Relaxed structures: Fm-3m Au(111) on P63mc CdBr2(0001) [4H polytype]

13 cells of Au(111) on 7 of CdBr2(0001), with [4-1-3] along [5-4-10]; the film is strained by +0.7% and +0.7% in the plane and −1.0% along its normal. The learned potential PET-MAD placed the film on the substrate, for up to three pairs of terminations. DFT then relaxed up to 6 Å on each side of the interface, with the rest of the substrate held and the rest of the film rigid, and the same atoms of each slab alone.

The strained slab of Fm-3m Au(111) alone (Au65), relaxed in r2SCAN+rVV10:
65
Lattice="-1.995 10.3662 0 -7.9799 -6.9108 0 0 0 23.04" pbc="T T F"
Au -4.202 -2.923 6.831
Au -7.118 -2.654 6.831
Au -2.512 -0.531 6.832
Au -5.428 -0.264 6.832
Au -8.346 0.003 6.832
Au -0.825 1.864 6.83
Au -3.741 2.127 6.831
Au -6.657 2.394 6.832
Au -9.573 2.66 6.832
Au -2.055 4.52 6.831
Au -4.97 4.786 6.831
Au -7.886 5.053 6.831
Au -3.282 7.177 6.832
Au -7.261 -4.342 9.2
Au -2.658 -2.216 9.201
Au -5.574 -1.95 9.201
Au -8.489 -1.684 9.2
Au -0.969 0.177 9.2
Au -3.885 0.443 9.2
Au -6.801 0.708 9.2
Au -2.197 2.834 9.2
Au -5.112 3.1 9.2
Au -8.028 3.367 9.2
Au -3.425 5.492 9.201
Au -6.341 5.758 9.2
Au -1.737 7.885 9.2
Au -7.396 -6.019 11.526
Au -5.708 -3.627 11.526
Au -8.624 -3.361 11.526
Au -4.02 -1.234 11.526
Au -6.936 -0.969 11.526
Au -2.332 1.158 11.526
Au -5.248 1.423 11.526
Au -8.163 1.689 11.526
Au -3.56 3.816 11.526
Au -6.475 4.082 11.526
Au -1.871 6.208 11.526
Au -4.787 6.474 11.526
Au -3.099 8.866 11.526
Au -4.171 -2.92 13.871
Au -7.086 -2.654 13.871
Au -2.482 -0.527 13.871
Au -5.398 -0.262 13.871
Au -8.314 0.004 13.871
Au -0.794 1.865 13.871
Au -3.71 2.131 13.871
Au -6.626 2.396 13.871
Au -9.542 2.662 13.871
Au -2.022 4.523 13.871
Au -4.938 4.789 13.871
Au -7.854 5.054 13.871
Au -3.25 7.181 13.871
Au -7.241 -4.335 16.27
Au -2.637 -2.209 16.27
Au -5.553 -1.943 16.27
Au -8.469 -1.677 16.27
Au -0.949 0.183 16.27
Au -3.865 0.449 16.27
Au -6.78 0.715 16.27
Au -2.177 2.841 16.27
Au -5.092 3.107 16.27
Au -8.008 3.373 16.27
Au -3.404 5.499 16.27
Au -6.32 5.765 16.27
Au -1.716 7.892 16.27
